Relaxed surfaces of Ni3Pt2Ag2 (R-3m)

Miller indices refer to the conventional cell with roughly a = 2.7 Å, c = 46.0 Å. A slab's termination, or an adsorbate's site, needn't be the most stable one. Unless it was free, the lattice is the bulk crystal's, which may come from another functional.

A (0001) slab (4 Ag, 6 Ni and 4 Pt atoms), relaxed in RPBE:
14
Lattice="2.7584 0 0 -1.3792 2.3889 0 0 0 43.1634" pbc="T T F"
Ag 0 0 7.192
Pt 0 1.593 9.711
Ni 1.379 0.796 11.851
Ni 0 0 13.761
Ni 0 1.593 15.676
Pt 1.379 0.796 17.817
Ag 0 0 20.314
Ag 0 1.593 22.849
Pt 1.379 0.796 25.346
Ni 0 0 27.487
Ni 0 1.593 29.402
Ni 1.379 0.796 31.312
Pt 0 0 33.452
Ag 0 1.593 35.973

A (0001) slab with O added as an adsorbate (16 Ag, 24 Ni, 1 O and 16 Pt atoms, net moment 0.2 μB), relaxed in RPBE with the first 48 atoms held:
57
Lattice="5.5168 0 0 -2.7584 4.7777 0 0 0 43.1634" pbc="T T F"
Ag 0 0 5.942
Ag 2.758 0 5.942
Ag -1.379 2.389 5.942
Ag 1.379 2.389 5.942
Pt 0 1.593 8.461
Pt 2.758 1.593 8.461
Pt -1.379 3.981 8.461
Pt 1.379 3.981 8.461
Ni 1.379 0.796 10.601
Ni 4.138 0.796 10.601
Ni 0 3.185 10.601
Ni 2.758 3.185 10.601
Ni 0 0 12.511
Ni 2.758 0 12.511
Ni -1.379 2.389 12.511
Ni 1.379 2.389 12.511
Ni 0 1.593 14.426
Ni 2.758 1.593 14.426
Ni -1.379 3.981 14.426
Ni 1.379 3.981 14.426
Pt 1.379 0.796 16.567
Pt 4.138 0.796 16.567
Pt 0 3.185 16.567
Pt 2.758 3.185 16.567
Ag 0 0 19.064
Ag 2.758 0 19.064
Ag -1.379 2.389 19.064
Ag 1.379 2.389 19.064
Ag 0 1.593 21.599
Ag 2.758 1.593 21.599
Ag -1.379 3.981 21.599
Ag 1.379 3.981 21.599
Pt 1.379 0.796 24.096
Pt 4.138 0.796 24.096
Pt 0 3.185 24.096
Pt 2.758 3.185 24.096
Ni 0 0 26.237
Ni 2.758 0 26.237
Ni -1.379 2.389 26.237
Ni 1.379 2.389 26.237
Ni 0 1.593 28.152
Ni 2.758 1.593 28.152
Ni -1.379 3.981 28.152
Ni 1.379 3.981 28.152
Ni 1.379 0.796 30.062
Ni 4.138 0.796 30.062
Ni 0 3.185 30.062
Ni 2.758 3.185 30.062
Pt 0.006 0.004 32.179
Pt 2.752 0.004 32.178
Pt 1.379 2.382 32.178
Pt -1.379 2.389 32.307
Ag 1.379 3.982 34.591
Ag -0.022 1.605 34.77
Ag 2.78 1.605 34.767
Ag -1.379 3.956 34.77
O 1.38 0.797 36.18

A (0001) slab with O added as an adsorbate (16 Ag, 24 Ni, 1 O and 16 Pt atoms, net moment 0.2 μB), relaxed in RPBE with the first 48 atoms held:
57
Lattice="5.5168 0 0 -2.7584 4.7777 0 0 0 43.1634" pbc="T T F"
Ag 0 0 5.942
Ag 2.758 0 5.942
Ag -1.379 2.389 5.942
Ag 1.379 2.389 5.942
Pt 0 1.593 8.461
Pt 2.758 1.593 8.461
Pt -1.379 3.981 8.461
Pt 1.379 3.981 8.461
Ni 1.379 0.796 10.601
Ni 4.138 0.796 10.601
Ni 0 3.185 10.601
Ni 2.758 3.185 10.601
Ni 0 0 12.511
Ni 2.758 0 12.511
Ni -1.379 2.389 12.511
Ni 1.379 2.389 12.511
Ni 0 1.593 14.426
Ni 2.758 1.593 14.426
Ni -1.379 3.981 14.426
Ni 1.379 3.981 14.426
Pt 1.379 0.796 16.567
Pt 4.138 0.796 16.567
Pt 0 3.185 16.567
Pt 2.758 3.185 16.567
Ag 0 0 19.064
Ag 2.758 0 19.064
Ag -1.379 2.389 19.064
Ag 1.379 2.389 19.064
Ag 0 1.593 21.599
Ag 2.758 1.593 21.599
Ag -1.379 3.981 21.599
Ag 1.379 3.981 21.599
Pt 1.379 0.796 24.096
Pt 4.138 0.796 24.096
Pt 0 3.185 24.096
Pt 2.758 3.185 24.096
Ni 0 0 26.237
Ni 2.758 0 26.237
Ni -1.379 2.389 26.237
Ni 1.379 2.389 26.237
Ni 0 1.593 28.152
Ni 2.758 1.593 28.152
Ni -1.379 3.981 28.152
Ni 1.379 3.981 28.152
Ni 1.379 0.796 30.062
Ni 4.138 0.796 30.062
Ni 0 3.185 30.062
Ni 2.758 3.185 30.062
Pt 0 0 32.171
Pt -1.374 2.392 32.22
Pt 1.374 2.392 32.22
Pt 0 4.772 32.22
Ag 0 1.609 34.741
Ag 2.758 1.593 34.697
Ag -1.365 3.973 34.741
Ag 1.365 3.973 34.741
O 0 0 36.19

A (0001) slab with O2H added as an adsorbate (16 Ag, 1 H, 24 Ni, 2 O and 16 Pt atoms), relaxed in RPBE with the first 48 atoms held:
59
Lattice="5.5168 0 0 -2.7584 4.7777 0 0 0 43.1634" pbc="T T F"
Ag 0 0 5.942
Ag 2.758 0 5.942
Ag -1.379 2.389 5.942
Ag 1.379 2.389 5.942
Pt 0 1.593 8.461
Pt 2.758 1.593 8.461
Pt -1.379 3.981 8.461
Pt 1.379 3.981 8.461
Ni 1.379 0.796 10.601
Ni 4.138 0.796 10.601
Ni 0 3.185 10.601
Ni 2.758 3.185 10.601
Ni 0 0 12.511
Ni 2.758 0 12.511
Ni -1.379 2.389 12.511
Ni 1.379 2.389 12.511
Ni 0 1.593 14.426
Ni 2.758 1.593 14.426
Ni -1.379 3.981 14.426
Ni 1.379 3.981 14.426
Pt 1.379 0.796 16.567
Pt 4.138 0.796 16.567
Pt 0 3.185 16.567
Pt 2.758 3.185 16.567
Ag 0 0 19.064
Ag 2.758 0 19.064
Ag -1.379 2.389 19.064
Ag 1.379 2.389 19.064
Ag 0 1.593 21.599
Ag 2.758 1.593 21.599
Ag -1.379 3.981 21.599
Ag 1.379 3.981 21.599
Pt 1.379 0.796 24.096
Pt 4.138 0.796 24.096
Pt 0 3.185 24.096
Pt 2.758 3.185 24.096
Ni 0 0 26.237
Ni 2.758 0 26.237
Ni -1.379 2.389 26.237
Ni 1.379 2.389 26.237
Ni 0 1.593 28.152
Ni 2.758 1.593 28.152
Ni -1.379 3.981 28.152
Ni 1.379 3.981 28.152
Ni 1.379 0.796 30.062
Ni 4.138 0.796 30.062
Ni 0 3.185 30.062
Ni 2.758 3.185 30.062
Pt 0 0 32.189
Pt 2.749 0.002 32.197
Pt -1.376 2.391 32.243
Pt 1.376 2.38 32.194
Ag 1.346 3.961 34.586
Ag 2.747 1.586 34.692
Ag -0.029 1.577 34.758
Ag -1.405 3.958 34.78
O 0.746 0.445 36.68
O 1.996 1.062 37.2
H 1.628 1.812 37.709
